Relaxed surfaces of SnInNi3S2 (P2/m)

Miller indices refer to the conventional cell with roughly a = 9.4 Å, b = 5.4 Å, c = 5.4 Å, beta = 125.3°. A slab's termination, or an adsorbate's site, needn't be the most stable one. Unless it was free, the lattice is the bulk crystal's, which may come from another functional.

A (100) slab (2 In, 6 Ni, 4 S and 2 Sn atoms), relaxed in RPBE with the first 7 atoms held:
14
Lattice="5.5588 0 0 0 5.5598 0 0 0 20.4393" pbc="T T F"
S 5.273 2.78 8.935
Ni 1.394 1.392 9.122
Ni 1.394 4.168 9.122
S 3.076 0 9.347
Sn 0 0 11.102
Ni 0 2.78 11.102
In 2.779 2.78 11.102
In 2.86 2.78 7.104
Sn 0.026 0 7.211
Ni 2.898 0 7.248
Ni 4.124 1.386 12.84
Ni 4.124 4.174 12.84
S 2.493 0 12.863
S 0.163 2.78 13.289

A (100) slab (2 In, 6 Ni, 4 S and 2 Sn atoms), relaxed in RPBE with the first 7 atoms held:
14
Lattice="5.5588 0 0 0 5.5598 0 0 0 20.4393" pbc="T T F"
S 0.163 2.78 5.9
S 2.493 0 6.327
Ni 4.124 1.386 6.349
Ni 4.124 4.174 6.349
Sn 0 0 8.087
Ni 0 2.78 8.087
In 2.779 2.78 8.087
S 3.079 0 9.785
Ni 1.363 1.359 10.01
Ni 1.363 4.201 10.01
S 5.292 2.78 10.34
Ni 2.879 0 11.882
Sn 0.012 0 11.96
In 2.819 2.78 12.063

A (100) slab with CO added as an adsorbate (1 C, 2 In, 6 Ni, 1 O, 4 S and 2 Sn atoms), relaxed in RPBE with the first 7 atoms held:
16
Lattice="5.5588 0 0 0 5.5598 0 0 0 20.4393" pbc="T T F"
S 0.163 2.78 5.9
S 2.493 0 6.327
Ni 4.124 1.386 6.349
Ni 4.124 4.174 6.349
Sn 0 0 8.087
Ni 0 2.78 8.087
In 2.779 2.78 8.087
S 3.1 0.002 9.963
Ni 1.369 1.359 10.059
Ni 1.369 4.206 10.06
S 5.292 2.783 10.319
Sn 0.056 0.006 11.944
In 2.89 2.786 11.947
Ni 2.875 0.007 12.185
C 2.748 0.015 13.943
O 2.699 0.021 15.103
